Relaxed crystal structures

Ta5Au4C3 (R-3m), relaxed in r2SCAN:
{"group": "R-3m", "cell": {"a": 3.109, "c": 63.074}, "sites": [["Ta", "3a", 0, 0, 0], ["Ta", "6c", 0, 0, 0.3735], ["Ta", "6c", 0, 0, 0.8138], ["Au", "6c", 0, 0, 0.7419], ["Au", "6c", 0, 0, 0.4456], ["C", "6c", 0, 0, 0.6877], ["C", "3b", 0, 0, 0.5]]}

Ta5Au4C3 (P-3m1), relaxed in r2SCAN:
{"group": "P-3m1", "cell": {"a": 3.124, "c": 20.809}, "sites": [["Ta", "1a", 0, 0, 0], ["Ta", "2d", "1/3", "2/3", 0.1212], ["Ta", "2d", "1/3", "2/3", 0.441], ["Au", "2d", "1/3", "2/3", 0.7733], ["Au", "2c", 0, 0, 0.3362], ["C", "2d", "1/3", "2/3", 0.9365], ["C", "1b", 0, 0, 0.5]]}

Ta5Au4C3 (P-3m1), relaxed in r2SCAN:
{"group": "P-3m1", "cell": {"a": 3.182, "c": 20.242}, "sites": [["Ta", "1a", 0, 0, 0], ["Ta", "2d", "1/3", "2/3", 0.1199], ["Ta", "2d", "1/3", "2/3", 0.4417], ["Au", "2c", 0, 0, 0.2258], ["Au", "2d", "1/3", "2/3", 0.6643], ["C", "2d", "1/3", "2/3", 0.9343], ["C", "1b", 0, 0, 0.5]]}

Ta5Au4C3 (P3m1), relaxed in r2SCAN:
{"group": "P3m1", "cell": {"a": 3.156, "c": 20.523}, "sites": [["Ta", "1a", 0, 0, 0], ["Ta", "1b", "1/3", "2/3", 0.1199], ["Ta", "1c", "2/3", "1/3", 0.3404], ["Ta", "1a", 0, 0, 0.4561], ["Ta", "1c", "2/3", "1/3", 0.8797], ["Au", "1a", 0, 0, 0.2304], ["Au", "1c", "2/3", "1/3", 0.5611], ["Au", "1b", "1/3", "2/3", 0.6679], ["Au", "1a", 0, 0, 0.7743], ["C", "1c", "2/3", "1/3", 0.0645], ["C", "1b", "1/3", "2/3", 0.3982], ["C", "1b", "1/3", "2/3", 0.9353]]}

Ta6Au5C4 (R-3m), relaxed in r2SCAN:
{"group": "R-3m", "cell": {"a": 3.1, "c": 77.744}, "sites": [["Ta", "6c", 0, 0, 0.3629], ["Ta", "6c", 0, 0, 0.729], ["Ta", "6c", 0, 0, 0.0952], ["Au", "3a", 0, 0, 0], ["Au", "6c", 0, 0, 0.4568], ["Au", "6c", 0, 0, 0.819], ["C", "6c", 0, 0, 0.0453], ["C", "6c", 0, 0, 0.4126]]}

Ta6Au5C4 (P3m1), relaxed in r2SCAN:
{"group": "P3m1", "cell": {"a": 3.133, "c": 25.457}, "sites": [["Ta", "1a", 0, 0, 0], ["Ta", "1b", "1/3", "2/3", 0.0975], ["Ta", "1c", "2/3", "1/3", 0.2023], ["Ta", "1a", 0, 0, 0.2996], ["Ta", "1a", 0, 0, 0.5602], ["Ta", "1c", "2/3", "1/3", 0.6544], ["Au", "1b", "1/3", "2/3", 0.3856], ["Au", "1c", "2/3", "1/3", 0.4746], ["Au", "1a", 0, 0, 0.7399], ["Au", "1b", "1/3", "2/3", 0.827], ["Au", "1c", "2/3", "1/3", 0.9141], ["C", "1c", "2/3", "1/3", 0.0474], ["C", "1a", 0, 0, 0.1498], ["C", "1b", "1/3", "2/3", 0.2525], ["C", "1b", "1/3", "2/3", 0.607]]}
